Relaxed structures: C2/c Y2SiO5(11-1) on C2/c Al2Ge2O7(100)

1 cell of Y2SiO5(11-1) on 1 of Al2Ge2O7(100), with [1-10] along [010]; the film is strained by +1.7% and −2.9% in the plane and +0.9% along its normal. The learned potential PET-MAD placed the film on the substrate, for up to three pairs of terminations. DFT then relaxed up to 6 Å on each side of the interface, with the rest of the substrate held and the rest of the film rigid, and the same atoms of each slab alone.

The strained slab of C2/c Y2SiO5(11-1) alone (80 O, 16 Si and 32 Y atoms), relaxed in r2SCAN+rVV10:
128
Lattice="7.7249 0 0 0 9.7034 0 0 0 35.84" pbc="T T F"
O 2.624 8.172 6.925
O 5.366 3.078 7.106
Y 2.141 6.12 7.269
O 3.695 0.893 7.601
O 0.689 4.441 7.744
Y 4.778 8.366 7.774
Si 5.061 1.72 7.919
O 6.146 0.484 7.993
O 4.061 6.059 8.077
Y 1.908 9.687 8.416
Y 5.791 4.686 8.519
O 6.556 7.074 8.575
O 1.05 1.97 9.024
Si 1.004 3.604 9.105
O 1.43 6.914 9.121
O 5.048 2.305 9.477
O 3.635 8.558 9.599
Si 7.709 7.472 9.657
O 2.326 4.161 9.878
O 0.264 9.063 9.873
O 7.386 3.845 10.038
Y 6.933 1.389 10.434
Y 3.105 6.246 10.502
O 4.867 4.997 10.593
O 7.48 6.811 11.122
Si 3.976 9.155 11.095
Y 3.838 2.977 11.178
O 3.112 0.806 11.309
O 5.548 9.415 11.269
Y 6.62 4.874 11.908
O 3.403 7.95 12.028
O 5.783 2.769 12.148
O 0.108 0.885 12.432
O 2.572 5.398 12.588
Y 7.033 8.441 12.678
O 2.814 2.843 13.248
Y 2.088 0.668 13.337
O 0.401 3.937 13.255
O 5.957 6.535 13.357
Si 1.968 4.205 13.515
O 1.111 8.371 13.902
Y 6.777 2.25 14.038
Y 2.904 7.124 14.113
O 3.69 9.276 14.47
O 6.336 9.423 14.608
O 5.867 4.307 14.794
Si 5.954 5.931 14.869
O 2.247 4.724 15.043
O 0.908 1.345 15.159
Si 4.929 0.135 15.332
O 5.017 1.758 15.407
O 4.547 6.348 15.592
O 7.193 6.493 15.732
Y 0.251 8.646 16.09
Y 4.105 3.814 16.161
O 2.047 7.401 16.302
Si 1.189 1.86 16.689
O 4.929 9.233 16.844
O 2.758 2.125 16.943
Y 1.07 5.398 16.868
O 0.347 3.224 16.962
Y 3.852 7.327 17.523
O 0.588 0.667 17.616
O 3.05 5.182 17.77
O 5.059 3.31 18.076
O 7.523 7.823 18.232
Y 4.259 1.163 18.323
O 0.041 5.267 18.892
O 5.353 6.362 18.9
Y 7.039 3.093 18.981
O 3.184 8.96 19.002
Si 6.92 6.63 19.159
O 6.062 1.093 19.546
Y 4.004 4.675 19.682
Y 0.13 9.549 19.757
O 0.916 1.998 20.114
O 3.562 2.144 20.252
O 3.093 6.732 20.438
Si 3.18 8.355 20.514
O 7.198 7.149 20.688
O 5.86 3.77 20.804
Si 2.156 2.56 20.976
O 2.244 4.183 21.051
O 1.774 8.772 21.236
O 4.419 8.918 21.376
Y 5.202 1.367 21.734
Y 1.331 6.239 21.805
O 6.999 0.122 21.946
Si 6.141 4.285 22.333
O 2.156 1.955 22.488
Y 6.021 7.823 22.512
O 7.709 4.55 22.587
O 5.298 5.649 22.606
Y 1.079 0.048 23.167
O 5.539 3.091 23.26
O 0.277 7.607 23.414
O 2.323 5.716 23.688
O 4.715 0.535 23.823
Y 1.484 3.617 23.948
O 4.999 7.682 24.536
O 2.564 8.784 24.576
O 0.62 1.675 24.719
Y 4.27 5.509 24.671
Si 4.135 9.035 24.754
O 3.241 3.492 25.254
Y 5.004 2.243 25.354
Y 1.176 7.104 25.42
O 0.727 4.641 25.819
O 5.789 4.333 25.958
O 0.122 9.13 25.978
Si 0.403 1.018 26.187
O 4.479 9.628 26.25
O 3.067 6.192 26.363
O 6.684 1.576 26.726
Si 7.105 4.889 26.745
O 7.063 6.522 26.821
O 1.556 1.423 27.269
Y 2.316 3.795 27.335
Y 6.201 8.503 27.434
O 4.054 2.421 27.768
Si 3.049 6.765 27.927
O 1.959 7.998 27.854
Y 3.328 0.122 28.07
O 7.412 4.056 28.109
O 4.412 7.594 28.247
Y 5.971 2.352 28.584
O 2.751 5.403 28.734
O 5.484 0.305 28.936
